Relaxed surfaces of Ba4Nb2O9 (P63/m)

Miller indices refer to the conventional cell with roughly a = 6.1 Å, c = 16.6 Å. A slab's termination, or an adsorbate's site, needn't be the most stable one. Unless it was free, the lattice is the bulk crystal's, which may come from another functional.

A (10-11) slab (24 Ba, 12 Nb and 54 O atoms), relaxed in r2SCAN with the first 35 atoms held:
90
Lattice="6.0893 0 0 3.0447 17.3671 0 0 0 31.2339" pbc="T T F"
O 6.5 16.912 12.924
Ba 3.045 17.363 12.946
Ba 3.045 6.282 13.105
Ba 6.089 12.568 13.263
O 2.634 13.018 13.285
Ba 6.089 3.617 14.101
O 1.866 1.582 14.227
O 4.873 7.821 14.205
O 3.456 3.997 14.343
Ba 3.045 10.223 14.361
O 6.383 10.154 14.577
O 4.517 1.428 14.712
Nb 6.089 17.207 14.742
O 1.627 7.604 14.883
O 4.462 16.272 14.932
Nb 6.089 8.257 15.579
O 4.873 12.273 15.624
Ba 3.045 14.164 15.617
O 7.306 16.056 15.61
Nb 3.045 2.705 15.655
O 7.717 12.056 16.302
O 1.417 3.358 16.351
O 4.617 9.534 16.522
Nb 6.089 11.122 16.492
O 2.751 0.808 16.657
Ba 6.089 0.739 16.873
O 5.678 6.965 16.891
O 4.261 3.141 17.029
O 7.268 9.38 17.007
Ba 3.045 7.345 17.133
O 3.456 15.311 17.949
Ba 6.089 15.761 17.971
Ba 6.089 4.68 18.129
Ba 3.045 10.966 18.288
O 5.678 11.417 18.309
O 0.516 1.574 8.126
Ba 2.944 2.448 8.232
Ba 3.24 7.047 9.226
O 6.987 6.037 9.402
O 4.928 3.623 9.536
O 1.658 9.33 9.523
Ba 5.971 11.52 9.677
O 4.272 0.917 9.819
O 4.506 9.236 9.834
O 3.263 11.835 9.762
Nb 6.036 1.749 9.876
O 1.414 3.27 10.037
Nb 6.18 4.832 10.51
Ba 6.047 15.98 10.499
O 1.102 0.445 10.68
Nb 2.953 10.014 10.686
O 7.629 13.932 10.79
O 4.677 5.96 11.058
O 4.552 13.958 11.307
Nb 2.984 12.937 11.406
O 7.591 11.15 11.635
Ba 6.06 8.52 11.818
Ba 3.03 2.385 11.903
O 5.645 2.397 11.904
O 2.728 8.604 12.001
O 4.292 11.071 12.026
O 0.989 5.044 12.191
Ba 3.05 2.056 19.006
Ba 6.077 8.662 19.227
O 7.887 17.348 19.33
O 6.438 2.486 19.562
O 1.613 6.207 19.564
O 3.233 8.492 19.676
O 4.503 17.349 19.728
Nb 3.104 15.612 19.792
O 4.545 5.935 19.852
O 7.614 14.604 20.039
Ba 6.072 12.571 20.491
O 4.564 14.655 20.503
Nb 3.054 6.695 20.696
Nb 6.126 1.112 20.829
O 7.772 10.565 20.799
O 4.627 10.524 21.341
O 4.409 1.755 21.5
Ba 6.222 16.562 21.513
Nb 3.032 9.534 21.634
O 8.888 16.64 21.599
O 1.538 7.895 21.737
Ba 6.176 5.788 21.774
O 2.718 5.284 22.019
O 4.322 7.79 21.989
O 1.269 1.652 22.187
Ba 3.043 3.033 22.961
Ba 6.144 9.444 23.074
O 2.642 9.87 23.392

A (10-10) slab (16 Ba, 8 Nb and 36 O atoms), relaxed in r2SCAN with the first 24 atoms held:
60
Lattice="6.0893 0 0 0 16.5471 0 0 0 28.1048" pbc="T T F"
O 4.873 10.074 11.997
O 4.873 14.747 11.997
O 1.627 10.074 12.709
O 1.627 14.747 12.709
Ba 0 2.236 13.173
Ba 0 6.037 13.173
Nb 0 10.907 13.173
Nb 0 13.914 13.173
O 3.456 1.8 13.289
O 3.456 6.473 13.289
O 4.617 12.41 13.684
O 1.866 4.137 13.912
O 1.179 12.41 14.193
O 4.517 4.137 14.421
O 5.678 10.074 14.815
O 5.678 14.747 14.815
Nb 3.045 2.633 14.931
Nb 3.045 5.64 14.931
Ba 3.045 10.51 14.931
Ba 3.045 14.311 14.931
O 1.417 1.8 15.396
O 1.417 6.473 15.396
O 4.261 1.8 16.108
O 4.261 6.473 16.108
O 0.459 1.782 8.059
Ba 2.991 2.246 8.144
Ba 2.991 6.027 8.144
O 0.459 6.492 8.059
O 4.829 4.137 8.74
O 1.532 4.137 9.121
Nb -0.001 2.623 9.63
Nb -0.001 5.651 9.63
O 4.469 1.734 10.122
O 4.469 6.539 10.122
O 1.302 1.844 10.784
O 1.302 6.43 10.784
O 5.827 4.137 11.213
Ba 3.083 0.01 11.518
Ba 3.041 4.137 11.478
Ba 3.083 8.263 11.518
Ba 2.977 12.41 11.714
O 0.362 12.41 11.817
O 2.682 4.137 16.288
Ba 0.068 4.137 16.391
Ba 6.051 8.284 16.587
Ba 0.003 12.41 16.626
Ba 6.051 16.537 16.587
O 3.307 12.41 16.892
O 1.743 10.117 17.321
O 1.743 14.703 17.321
O 4.665 10.008 17.982
O 4.665 14.813 17.982
Nb 3.045 10.896 18.475
Nb 3.045 13.924 18.475
O 1.513 12.41 18.984
O 4.305 12.41 19.365
O 2.585 10.055 20.045
Ba 0.054 10.52 19.961
Ba 0.054 14.301 19.961
O 2.585 14.765 20.045

A (10-13) slab (24 Ba, 12 Nb and 54 O atoms), relaxed in r2SCAN with the first 33 atoms held:
90
Lattice="6.0893 0 0 3.0447 22.8931 0 0 0 27.1248" pbc="T T F"
O 2.634 4.932 11.601
Ba 3.045 2.336 11.712
O 6.5 22.633 11.822
Ba 6.089 5.167 11.986
O 1.572 7.402 12.399
O 3.456 15.611 12.404
Nb 6.089 20.896 12.433
O 5.795 18.752 12.5
Ba 6.089 16.006 12.622
Ba 3.045 18.595 12.665
O 4.223 7.051 12.766
O 1.828 10.257 12.793
Nb 3.045 8.842 13.068
O 4.672 9.765 13.308
O 4.462 21.177 13.345
O 4.873 3.236 13.376
Ba 6.089 11.96 13.618
O 1.627 2.744 13.89
O 7.507 14.155 13.927
O 7.306 20.685 13.859
Nb 3.045 15.078 14.167
O 4.261 13.663 14.442
O 7.955 16.87 14.469
Ba 3.045 5.326 14.57
Ba 6.089 7.914 14.613
O 6.383 5.169 14.735
Nb 6.089 3.024 14.802
O 2.634 8.309 14.831
O 4.517 16.518 14.836
Ba 6.089 18.754 15.249
O 5.678 1.288 15.413
Ba 3.045 21.585 15.523
O 3.456 18.988 15.634
O 6.331 3.074 7.884
Ba 6.136 5.561 8.174
O 4.946 13.086 8.434
O 6.396 19.51 8.628
O 3.42 22.795 8.779
Ba 3.099 10.79 8.937
Nb 5.882 1.699 9.028
O 6.753 10.759 9.023
Ba 2.975 19.468 9.02
Ba 6.032 22.081 9.078
O 4.054 1.571 9.228
O 1.642 6.698 9.579
Nb 6.073 12.488 9.751
Ba 3.599 15.138 9.807
O 1.91 12.996 9.947
O 4.626 6.287 9.956
O 4.562 17.678 10.018
Nb 6.092 18.721 10.331
O 7.533 17.553 10.402
O 0.423 2.099 10.716
O 4.81 20.503 10.698
O 4.92 11.324 10.79
Nb 2.997 6.684 10.914
O 3.289 8.7 10.871
Ba 6.05 8.925 10.886
O 7.545 20.304 10.979
O 5.506 13.863 11.054
Ba 3.031 22.44 11.709
Ba 3.165 12.459 12.129
Ba 3.058 1.578 15.673
O 6.689 11.411 15.884
O 4.626 3.705 16.197
O 2.747 15.081 16.207
Ba 3.082 12.151 16.307
Nb 3.04 17.221 16.32
O 1.224 3.396 16.514
Ba 6.124 15.044 16.507
O 4.779 6.508 16.718
Nb 6.113 5.205 16.912
O 1.627 6.163 17.121
O 7.464 17.399 17.096
O 4.787 22.694 17.136
O 4.601 10.373 17.363
Ba 2.913 8.572 17.568
Nb 6.16 11.514 17.7
O 4.207 16.786 17.685
O 7.741 22.313 17.703
O 4.814 13.038 18
O 7.464 13.049 17.97
Ba 6.066 1.705 18.148
Ba 3.13 4.359 18.364
O 7.252 10.265 18.507
Nb 6.113 22.772 18.497
O 3.278 1.789 18.57
O 5.782 4.469 18.598
Ba 3.117 14.661 18.828
O 5.652 22.08 20.038

A (20-21) slab (32 Ba, 16 Nb and 72 O atoms), relaxed in r2SCAN with the first 63 atoms held:
120
Lattice="6.0893 0 0 3.0447 33.5116 0 0 0 29.8516" pbc="T T F"
Ba 3.045 7.341 12.322
Nb 6.089 18.388 12.302
Nb 3.045 29.805 12.342
O 4.462 17.492 12.63
O 7.661 28.24 12.609
Nb 6.089 21.358 12.776
Ba 3.045 11.426 12.973
Ba 6.089 1.102 13.108
O 4.223 28.159 13.112
O 3.456 0.653 13.154
O 4.873 9.027 13.179
O 6.383 11.39 13.197
O 7.306 17.38 13.334
O 4.462 22.107 13.366
O 2.634 25.754 13.359
Ba 6.089 26.166 13.542
Ba 3.045 15.511 13.624
Ba 6.089 4.856 13.706
O 3.456 5.268 13.889
O 1.627 8.915 13.882
O 4.873 13.642 13.914
O 1.866 2.863 14.136
O 5.795 19.632 14.05
O 7.306 21.995 14.069
Ba 6.089 29.92 14.14
O 8.723 30.369 14.094
Ba 3.045 19.596 14.275
Nb 6.089 9.664 14.472
O 4.517 2.783 14.638
O 1.627 13.53 14.617
Nb 3.045 1.217 14.906
Nb 6.089 12.634 14.945
Ba 3.045 23.681 14.926
O 1.417 0.322 15.234
O 4.617 11.069 15.213
Nb 3.045 4.187 15.379
Ba 3.045 27.767 15.577
O 1.179 10.989 15.716
Ba 6.089 17.443 15.712
O 3.456 16.994 15.758
O 4.873 25.368 15.783
O 6.383 27.731 15.801
O 4.261 0.21 15.937
O 1.417 4.936 15.97
O 5.678 8.584 15.963
Ba 3.045 8.996 16.146
Ba 3.045 31.852 16.228
Ba 6.089 21.197 16.31
O 3.456 21.609 16.493
O 7.717 25.256 16.486
O 4.873 29.983 16.518
O 2.751 2.461 16.654
O 4.261 4.824 16.673
Ba 3.045 12.75 16.744
O 5.678 13.198 16.698
O 1.866 19.204 16.74
Ba 6.089 2.426 16.879
Nb 6.089 26.005 17.076
O 4.517 19.123 17.242
O 7.717 29.871 17.221
Ba 6.089 6.511 17.53
Nb 3.045 17.558 17.51
Nb 6.089 28.975 17.549
O 0.459 1.426 7.96
Ba 2.994 1.868 8.15
Ba 2.985 5.589 8.702
O 6.539 6.073 8.679
O 4.827 3.641 8.993
O 1.534 3.591 9.37
Nb 6.095 2.021 9.645
Ba 6.092 24.607 9.931
O 4.491 1.042 10
Nb 6.084 5.01 10.115
O 6.58 17.857 10.599
O 1.321 1.076 10.654
O 4.466 5.816 10.731
Ba 3.019 18.311 10.717
O 7.682 26.165 10.666
O 3.388 28.446 10.714
Ba 6.051 28.682 10.715
O 4.571 25.876 11.212
Ba 6.129 32.717 11.159
O 6.498 22.581 11.315
O 5.833 3.276 11.428
O 1.31 5.606 11.354
Ba 3.018 22.057 11.417
O 7.76 30.675 11.386
O 4.805 20.081 11.568
Ba 3.042 3.261 11.758
Nb 2.993 26.835 11.822
O 4.671 30.695 11.943
O 7.598 20.036 12.002
O 7.514 16.595 17.747
O 4.562 27.412 17.689
Ba 6.09 10.609 18.122
Nb 3.059 20.528 18.103
O 7.21 27.336 18.22
O 1.774 8.218 18.428
O 3.309 10.554 18.388
O 4.392 16.625 18.414
O 5.571 24.789 18.408
O 7.546 21.384 18.532
Ba 3.271 24.036 18.463
Ba 6.068 14.729 18.734
O 4.681 8.008 19.133
O 2.697 18.852 19.135
O 4.375 21.309 19.127
O 1.72 12.741 19.172
Ba 3.081 28.685 19.185
O 5.537 29.549 19.216
Ba 6.113 19.134 19.261
Nb 3.042 8.815 19.719
O 4.648 12.776 19.814
Nb 3.045 11.809 20.179
O 1.506 10.223 20.449
O 4.297 10.183 20.835
O 2.56 7.738 21.131
Ba 6.129 8.252 21.186
Ba 6.148 11.988 21.686
O 2.585 12.396 21.861

A (10-12) slab (24 Ba, 12 Nb and 54 O atoms), relaxed in r2SCAN with the first 32 atoms held:
90
Lattice="6.0893 0 0 0 19.6225 0 0 0 29.0063" pbc="T T F"
O 5.678 3.833 12.212
O 4.873 9.289 12.347
Ba 3.045 4.138 12.544
O 4.617 6.411 12.514
O 4.462 13.332 12.702
O 4.911 16.101 12.706
Ba 0 1.308 12.825
Ba 3.045 11.119 12.825
Nb 0 14.285 12.758
O 1.179 6.138 12.944
Nb 0 7.954 12.892
O 1.627 8.906 12.947
O 1.472 15.827 13.135
Ba 3.045 18.1 13.105
O 1.216 12.95 13.303
O 0.411 18.405 13.437
O 1.828 2.514 14.282
Nb 0 16.82 14.374
Ba 3.045 7.344 14.588
O 5.678 7.774 14.724
O 4.672 2.131 14.883
O 5.795 14.73 14.857
Ba 0 4.796 15.048
Ba 3.045 14.608 15.048
O 3.339 4.674 15.24
O 4.462 17.273 15.214
O 3.456 11.63 15.373
Ba 0 12.06 15.509
Nb 3.045 2.584 15.723
O 1.216 16.89 15.814
O 2.634 0.999 16.659
O 1.828 6.454 16.794
O 2.828 18.182 7.053
O 2.081 11.975 7.49
Ba 0.466 0.054 8.056
Ba 0.241 13.969 8.212
Ba 6.054 8.114 8.485
O 4.665 16.106 8.644
Nb 3.228 17.321 8.588
Ba 3.257 3.868 8.754
Nb 2.966 11.169 8.862
O 1.899 16.053 8.941
O 4.302 9.666 9.003
O 4.732 1.72 9.07
O 4.502 12.426 9.063
O 2.039 1.64 9.212
O 1.632 9.687 9.221
O 4.639 18.681 9.465
O 4.85 5.459 9.779
Nb 3.465 0.617 9.933
O 2.17 18.617 9.853
O 1.654 4.975 10.362
O 2.277 11.985 10.435
Ba 6.009 11.084 10.724
Ba 3.232 14.345 10.718
Ba 0.199 16.994 10.741
O 0.322 7.453 10.831
Ba 3.025 7.775 10.82
O 0.272 14.358 10.849
Nb 0.009 5.43 11.25
O 3.588 0.898 11.741
Ba 0.005 1.253 16.834
O 1.567 3.56 16.928
O 1.316 10.486 16.95
O 1.824 13.169 17.103
Nb 2.993 11.358 17.18
O 4.238 3.265 17.331
Nb 3.061 5.135 17.345
O 4.709 6.024 17.381
O 4.566 12.78 17.493
Ba 0.032 8.401 17.569
Ba 3.008 17.899 17.606
O 3.95 9.794 17.697
O 3.457 15.42 17.688
Ba 0.043 15.134 17.777
O 4.841 19.447 18.654
Nb 3.15 13.881 18.842
Ba 0.067 4.556 18.988
O 2.689 4.804 19.149
O 2.799 11.802 19.206
Ba 3.026 1.907 19.265
Ba 0.113 11.959 19.466
O 1.692 19.211 19.511
O 0.27 2.09 19.57
O 1.57 14.319 19.67
O 0.644 9.324 19.856
O 4.588 14.058 19.933
Nb 0.011 0.242 20.014
Ba 2.948 9.436 20.093
O 5.47 0.081 21.639

A (20-23) slab (40 Ba, 20 Nb and 90 O atoms), relaxed in r2SCAN with the first 75 atoms held:
150
Lattice="6.0893 0 0 3.0447 36.6812 0 0 0 29.897" pbc="T T F"
O 7.507 17.111 12.18
O 1.828 13.054 12.317
O 4.517 19.64 12.307
O 3.456 22.235 12.294
Ba 6.089 30.873 12.398
O 1.216 3.816 12.458
O 2.634 31.316 12.481
Ba 6.089 14.929 12.57
O 4.873 26.042 12.681
O 6.5 35.223 12.658
Ba 3.045 35.666 12.741
O 2.634 7.623 12.845
O 1.572 10.218 12.832
O 4.261 16.804 12.822
Nb 3.045 11.795 13.02
O 4.672 12.747 12.96
Ba 6.089 7.966 13.138
Ba 3.045 28.4 13.164
O 4.223 9.999 13.291
O 7.717 25.735 13.323
Nb 3.045 20.776 13.416
O 6.383 28.302 13.369
Ba 3.045 5.19 13.759
O 2.751 18.759 14.149
Nb 6.089 26.285 14.102
O 1.866 0.381 14.227
O 7.507 21.327 14.195
Ba 6.089 2.414 14.381
Ba 6.089 18.661 14.354
Nb 6.089 35.266 14.498
O 4.462 34.314 14.559
O 4.517 0.162 14.686
O 3.456 2.758 14.673
O 4.873 30.257 14.696
Ba 6.089 11.395 14.777
O 4.261 21.02 14.837
O 2.634 11.838 14.86
Ba 3.045 32.132 14.949
O 6.5 15.745 15.037
O 4.873 6.564 15.06
Ba 3.045 16.188 15.12
O 5.678 24.826 15.224
O 4.617 27.422 15.211
O 7.306 34.007 15.201
O 7.717 29.95 15.339
Nb 6.089 28.998 15.399
Ba 3.045 8.922 15.543
Ba 3.045 25.169 15.516
O 1.627 6.257 15.702
O 6.383 8.824 15.748
O 7.268 27.202 15.67
Nb 3.045 1.298 15.795
Ba 6.089 22.393 16.138
Nb 6.089 6.808 16.481
O 5.795 35.963 16.528
O 1.417 1.849 16.574
O 4.911 17.585 16.606
Ba 3.045 35.865 16.733
Ba 3.045 19.618 16.759
O 4.462 14.836 16.937
Nb 6.089 15.788 16.877
O 4.873 10.78 17.075
O 1.472 17.365 17.065
O 6.5 19.961 17.052
O 4.261 1.542 17.216
Ba 3.045 28.599 17.156
O 5.678 29.042 17.239
Ba 3.045 12.654 17.327
O 7.918 23.767 17.439
O 3.456 32.948 17.416
Ba 6.089 33.392 17.499
O 5.678 5.348 17.603
O 4.617 7.944 17.59
O 1.216 14.529 17.58
O 1.627 10.472 17.717
O 0.512 0.914 8.017
Ba 2.965 1.802 8.234
O 7.558 28.221 8.335
O 4.512 27.949 8.589
Ba 5.983 30.431 8.662
O 3.244 30.489 8.786
Nb 2.955 28.596 9.334
O 4.938 2.844 9.644
O 4.272 0.161 9.691
Nb 6.04 0.97 9.766
O 0.774 5.238 9.983
O 1.432 2.434 10.075
O 7.649 32.461 10.061
Ba 3.175 6.09 10.164
Ba 6.053 34.548 10.183
O 3.54 17.984 10.311
O 1.676 8.714 10.416
Ba 6.078 18.398 10.52
O 4.583 32.345 10.548
O 4.107 36.291 10.51
Ba 6.056 27.558 10.604
O 7.593 29.679 10.639
Nb 2.968 31.373 10.611
O 2.67 27.111 10.693
Nb 6.164 3.83 10.926
O 4.579 8.4 10.9
Ba 6.017 10.754 10.883
O 4.292 29.492 10.977
O 3.385 11.011 11.094
Ba 3.056 24.96 11.385
Nb 2.997 9.123 11.627
O 4.613 4.675 11.755
O 5.677 1.582 11.892
O 1.732 19.847 11.91
Ba 3.02 1.541 11.98
Nb 3.055 18.056 12.08
Ba 6.063 21.801 12.216
Ba 3.078 5.754 17.61
Nb 6.079 9.514 17.804
Ba 6.088 26.238 17.833
O 1.311 7.737 18.009
O 4.637 23.311 18.068
O 3.321 25.926 18.14
Nb 6.129 18.495 18.256
Ba 6.074 2.688 18.4
Ba 3.087 16.432 18.785
O 5.742 16.629 18.813
Nb 3.047 23.993 18.857
O 7.875 34.717 18.934
O 4.52 19.187 19.047
Ba 3.051 0.064 19.198
O 0.34 0.488 19.264
Ba 3.056 9.122 19.34
O 7.637 31.858 19.261
Nb 3.099 32.967 19.282
O 4.555 34.607 19.298
O 7.542 18.792 19.501
O 5.592 9.613 19.583
O 7.771 27.735 19.574
Ba 6.086 30.009 19.634
O 2.611 22.37 19.889
O 4.514 31.85 19.878
Ba 6.114 22.992 20.041
O 7.635 24.976 20.009
O 4.655 27.686 20.082
Nb 3.091 26.657 20.225
O 4.322 24.876 20.344
Nb 3.102 35.713 20.585
Ba 3.035 20.137 20.722
O 8.892 33.778 21.125
Ba 6.156 33.996 21.311
O 7.58 36.278 21.302
Ba 6.216 26.471 21.659
O 4.537 36.044 21.662
O 2.672 26.677 22.009

A (11-20) slab (32 Ba, 16 Nb and 72 O atoms), relaxed in r2SCAN with the first 48 atoms held:
120
Lattice="10.547 0 0 0 16.5471 0 0 0 28.1888" pbc="T T F"
O 1.874 10.074 12.161
O 1.874 14.747 12.161
O 5.501 4.137 12.278
Ba 0 0 12.572
Ba 3.516 2.236 12.572
Nb 7.031 2.633 12.572
Ba 0 4.137 12.572
Nb 7.031 5.64 12.572
Ba 3.516 6.037 12.572
Ba 0 8.274 12.572
Ba 7.031 10.51 12.572
Nb 3.516 10.907 12.572
Ba 0 12.41 12.572
Nb 3.516 13.914 12.572
Ba 7.031 14.311 12.572
O 5.046 12.41 12.866
O 8.673 1.8 12.983
O 8.673 6.473 12.983
O 5.854 1.8 13.788
O 5.854 6.473 13.788
O 2.496 12.41 13.751
O 1.293 1.8 13.989
O 7.542 4.137 14.045
O 1.293 6.473 13.989
O 8.278 12.41 14.144
O 3.981 10.074 14.2
O 3.981 14.747 14.2
O 2.778 4.137 14.438
O 9.966 10.074 14.4
O 9.966 14.747 14.4
O 7.147 10.074 15.206
O 7.147 14.747 15.206
O 0.227 4.137 15.323
Ba 5.273 0 15.617
Ba 8.789 2.236 15.617
Nb 1.758 2.633 15.617
Ba 5.273 4.137 15.617
Nb 1.758 5.64 15.617
Ba 8.789 6.037 15.617
Ba 5.273 8.274 15.617
Ba 1.758 10.51 15.617
Nb 8.789 10.907 15.617
Ba 5.273 12.41 15.617
Nb 8.789 13.914 15.617
Ba 1.758 14.311 15.617
O 10.32 12.41 15.911
O 3.4 1.8 16.028
O 3.4 6.473 16.028
O 0.861 1.627 8.32
O 0.861 6.646 8.32
O 9.776 9.863 8.449
O 9.776 14.957 8.449
O 2.636 4.137 8.503
O 8.034 12.41 8.453
Nb 1.794 2.616 9.504
Nb 1.794 5.658 9.504
Nb 8.71 10.879 9.52
Nb 8.71 13.942 9.52
Ba 5.317 0.029 9.649
O 0.201 4.137 9.584
Ba 5.317 8.245 9.649
O 7.008 10.056 9.584
O 7.008 14.765 9.584
Ba 9.182 2.059 9.662
Ba 9.182 6.215 9.662
Ba 1.37 10.358 9.661
Ba 1.37 14.463 9.661
O 3.493 1.765 9.836
Ba 4.932 4.137 9.776
O 3.493 6.509 9.836
Ba 5.575 12.41 9.814
O 10.371 12.41 9.764
O 6.585 1.809 10.881
O 6.585 6.464 10.881
O 0.778 1.897 11.018
O 0.778 6.377 11.018
O 7.77 12.41 11.035
O 2.582 4.137 11.118
O 3.03 12.41 11.059
O 9.456 10.172 11.179
O 9.456 14.649 11.179
O 4.629 10.025 11.3
O 4.629 14.796 11.3
O 8.039 4.137 11.386
O 7.781 12.41 16.803
O 0.645 1.752 16.889
O 0.645 6.522 16.889
O 6.364 1.898 17.01
O 6.364 6.375 17.01
O 2.243 4.137 17.13
O 2.692 12.41 17.071
O 8.051 4.137 17.154
O 4.495 10.17 17.171
O 4.495 14.65 17.171
O 9.236 10.083 17.307
O 9.236 14.738 17.307
O 5.45 4.137 18.424
Ba 10.245 4.137 18.374
O 1.78 10.038 18.353
Ba 0.341 12.41 18.413
O 1.78 14.782 18.353
Ba 3.904 2.084 18.528
Ba 3.904 6.19 18.528
Ba 10.503 8.302 18.54
Ba 6.638 10.332 18.527
Ba 6.638 14.488 18.527
Ba 10.503 16.519 18.54
O 8.813 1.782 18.604
O 8.813 6.491 18.604
O 5.072 12.41 18.604
Nb 7.11 2.605 18.669
Nb 7.11 5.668 18.669
Nb 3.48 10.889 18.685
Nb 3.48 13.931 18.685
O 6.044 1.59 19.739
O 7.787 4.137 19.736
O 6.044 6.684 19.739
O 2.637 12.41 19.686
O 4.413 9.901 19.869
O 4.413 14.92 19.869

A (11-23) slab (32 Ba, 16 Nb and 72 O atoms), relaxed in r2SCAN with the first 45 atoms held:
120
Lattice="10.547 0 0 5.2735 18.9006 0 0 0 27.8821" pbc="T T F"
O 1.874 6.075 11.786
O 5.854 15.475 11.878
Ba 10.547 18.108 11.942
O 3.005 8.634 11.986
O 11.84 15.378 12.054
Ba 7.031 6.258 12.356
Nb 3.516 6.606 12.548
Ba 5.273 13.015 12.608
Nb 1.758 0.524 12.668
Ba 8.789 0.872 12.86
O 9.254 10.653 13.163
O 7.542 17.397 13.231
Ba 10.547 7.922 13.275
O 4.693 10.555 13.339
O 3.4 1.054 13.431
O 5.046 7.78 13.532
O 3.981 5.09 13.57
O 13.325 17.206 13.576
O 9.966 4.993 13.746
Ba 8.789 14.973 13.689
O 13.947 14.393 13.838
Ba 5.273 2.829 13.941
Nb 12.305 15.321 13.881
Nb 3.516 9.238 14.001
O 12.421 10.166 14.044
O 0.581 0.665 14.136
Ba 7.031 9.586 14.193
O 6.566 0.568 14.312
O 2.496 7.353 14.307
O 10.774 16.779 14.35
O 7.147 4.604 14.451
O 11.128 14.004 14.543
Ba 5.273 16.637 14.607
O 8.278 7.162 14.651
O 6.566 13.907 14.719
Ba 1.758 4.787 15.022
Nb 8.789 5.135 15.214
Ba 10.547 11.544 15.274
Nb 12.305 17.953 15.334
Ba 8.789 18.301 15.526
O 3.981 9.181 15.829
Ba 5.273 6.451 15.94
O 12.816 15.925 15.897
O 9.966 9.084 16.004
O 13.947 18.484 16.096
O 6.883 1.186 8.317
O 13.931 17.424 8.286
Ba 8.534 18.297 8.386
O 2.339 1.574 8.65
O 7.898 8.267 8.753
Nb 12.464 18.258 8.858
O 10.645 7.042 8.971
O 10.943 17.191 8.953
O 6.57 17.023 9.424
Ba 10.708 0.708 9.496
O 6.135 3.909 9.479
Ba 2.278 7.72 9.697
Nb 6.902 2.382 9.901
Nb 9.245 7.935 9.856
Ba 10.433 14.507 10.034
Ba 3.404 2.896 10.341
O 10.354 9.437 10.528
O 8.611 2.591 10.626
O 12.906 18.586 10.618
Ba 5.398 9.733 10.743
O 3.915 11.731 10.681
O 10.008 12.192 10.763
O 4.524 6.551 10.98
O 8.073 18.653 10.971
O 8.712 15.859 11.133
Ba 14.196 16.248 11.082
O 5.694 1.781 11.18
Ba 10.454 4.501 11.246
O 9.106 6.544 11.163
Nb 7.058 16.799 11.213
O 7.941 8.982 11.439
Nb 8.854 10.77 11.394
O 7.208 11.604 11.351
O 1.21 2.046 11.621
Ba 12.389 11.201 11.637
O 5.483 18.238 11.701
O 4.367 3.522 16.162
O 9.303 3.563 16.151
O 10.302 6.318 16.176
Ba 14.001 13.258 16.262
O 7.962 15.585 16.3
Nb 7.003 13.742 16.504
O 8.637 12.932 16.623
O 6.56 17.952 16.595
Nb 8.775 7.746 16.689
O 7.1 8.702 16.655
Ba 10.598 1.281 16.756
O 11.139 18.199 16.777
O 7.742 5.878 16.868
Ba 12.173 8.386 16.968
O 5.842 12.312 17.031
O 2.94 6.113 17.084
O 12.008 12.555 17.084
O 1.82 3.119 17.24
Ba 10.563 14.826 17.385
Ba 7.03 3.135 17.587
O 5.752 15.037 17.578
Nb 3.615 3.377 17.902
Ba 5.415 9.919 17.938
Nb 6.81 16.67 17.964
Ba 13.853 16.623 18.259
O 5.056 4.772 18.412
O 4.359 1.827 18.492
Ba 10.601 4.996 18.543
O 9.182 7.577 18.472
O 8.472 16.76 18.744
Nb 3.411 6.238 18.89
O 4.861 7.495 18.956
O 5.639 17.431 19.127
O 11.737 16.312 19.17
O 8.394 4.089 19.28
O 12.521 7.258 19.347
O 2.739 4.492 19.424
Ba 10.341 18.208 19.393
Ba 7.147 6.165 19.501
